Relaxed surfaces of B7N7Mo4S8NiMnCoCl6 (P3)

Miller indices refer to the conventional cell with roughly a = 6.5 Å, c = 15.4 Å. A slab's termination, or an adsorbate's site, needn't be the most stable one. Unless it was free, the lattice is the bulk crystal's, which may come from another functional.

A (0001) slab (7 B, 6 Cl, 1 Co, 1 Mn, 4 Mo, 7 N, 1 Ni and 8 S atoms), relaxed in r2SCAN+rVV10 with the first 6 atoms held:
35
Lattice="6.4992 0 0 -3.2496 5.6285 0 0 0 26.803" pbc="T T F"
Cl 2.093 0.052 13.658
Cl 5.408 1.787 13.658
Cl 2.248 3.79 13.658
Ni 0 0 14.92
Co 3.25 1.876 14.913
Mn 0 3.752 14.911
S 0 0 7.282
S 3.253 0 7.281
S -1.626 2.817 7.281
S 1.623 2.811 7.281
Mo -0.004 1.875 8.814
Mo 3.25 1.876 8.813
Mo -1.624 4.694 8.814
Mo 1.627 4.688 8.814
S -1.629 2.822 10.343
S 1.62 2.807 10.343
S 0.009 5.628 10.343
S 0 0 10.35
Cl 4.383 0.053 16.173
Cl 1.104 1.807 16.173
Cl 4.262 3.769 16.173
B 0 0 19.523
N 2.785 0.536 19.476
B 4.178 0.804 19.486
N 0.464 1.34 19.518
B 1.856 1.608 19.486
N 4.642 2.144 19.476
B -0.464 2.412 19.48
N 2.321 2.948 19.476
B 3.714 3.217 19.486
N 0 3.752 19.452
B 1.393 4.021 19.48
N -2.321 4.557 19.518
B -0.929 4.825 19.48
N 1.857 5.36 19.518

A (0001) slab (7 B, 6 Cl, 1 Co, 1 Mn, 4 Mo, 7 N, 1 Ni and 8 S atoms), relaxed in r2SCAN+rVV10 with the first 14 atoms held:
35
Lattice="6.4992 0 0 -3.2496 5.6285 0 0 0 26.8034" pbc="T T F"
B 0 0 13.145
N 2.784 0.537 13.056
B 4.178 0.803 13.079
N 0.464 1.341 13.136
B 1.856 1.609 13.079
N 4.642 2.143 13.056
B -0.464 2.411 13.095
N 2.322 2.949 13.056
B 3.715 3.216 13.079
N 0 3.752 13.083
B 1.394 4.021 13.095
N -2.321 4.556 13.136
B -0.929 4.825 13.095
N 1.856 5.36 13.136
Cl 2.108 0.051 7.272
Cl 5.401 1.8 7.272
Cl 2.239 3.778 7.272
Ni 0 0 8.529
Co 3.25 1.876 8.534
Mn 0 3.752 8.539
Cl 4.391 0.055 9.791
Cl 1.101 1.798 9.791
Cl 4.256 3.776 9.791
S 0 0 16.456
S -1.624 2.818 16.453
S 1.621 2.813 16.453
S 0.003 5.626 16.453
Mo -0.001 1.876 17.987
Mo 3.25 1.876 17.983
Mo -1.624 4.691 17.987
Mo 1.625 4.689 17.987
S 0 0 19.519
S 3.251 0.001 19.517
S 1.625 2.813 19.517
S 4.873 2.815 19.517
